Crystal record: AlVN2H (P-6m2)

The formula and the starting structure were drawn at random, so another structure may well be more stable.

How was it computed?
PBEsol: plane-wave DFT (VASP), gave the structure
PET-OMat-S: machine-learned potential, relaxed for itself
SCAN: meta-GGA DFT (VASP), at the PBEsol geometry

Computing times, on virtual CPUs of a shared server
Method | k-points | One run
PBEsol (VASP) | 16×16×7 | 2.5 min on 1 CPU
SCAN (VASP) | 16×16×7 | 6.2 min on 2 CPUs
PET-OMat-S | n/a | under 1 s on 1 CPU
One run is the wall time to compute the 5-atom cell from scratch, at fixed geometry with those k-points, plus any analysis of its bands, orbitals and charges, which differs between methods.

The density of states is a broadened average over interpolated bands, and can be 20% or more from the value at the Fermi level itself. Bulk AlVN2H was computed with parallel spins. At its relaxed geometry under PBEsol, the lower of two antiparallel starts ends within 15 meV per magnetic atom, so the true order is left open. The k-mesh alone can make changes of about 3% in the density of states, so its trend here is hardly resolved.

What does the calculation predict?
Property | Method and value
Formation energy (eV/atom) | PBEsol gives −0.512, PET-OMat-S gives −0.432
Spin moment per atom (μB) | PBEsol gives 0.14, SCAN gives 0.17
Volume per atom (Å³) | PBEsol gives 8.79, PET-OMat-S gives 8.99
Bulk modulus (GPa) | PET-OMat-S gives 189
Density of states at E_F (states/eV per atom) | PBEsol gives 0.25, SCAN gives 0.14

It has no band gap in PBEsol, and the states at the Fermi level are mainly V d.

What is known of its stability?
At 0 K, PET-OMat-S finds no imaginary vibration in a supercell of 20 atoms.

Where are the atoms?
The crystal is hexagonal (P-6m2). Its primitive cell in fractional coordinates:
a, b, c = 2.908, 2.908, 6.003 Å; α, β, γ = 90°, 90°, 120°
H 0 0 0
N 0.6667 0.3333 0.3098
N 0.6667 0.3333 0.6902
Al 0.6667 0.3333 0
V 0 0 0.5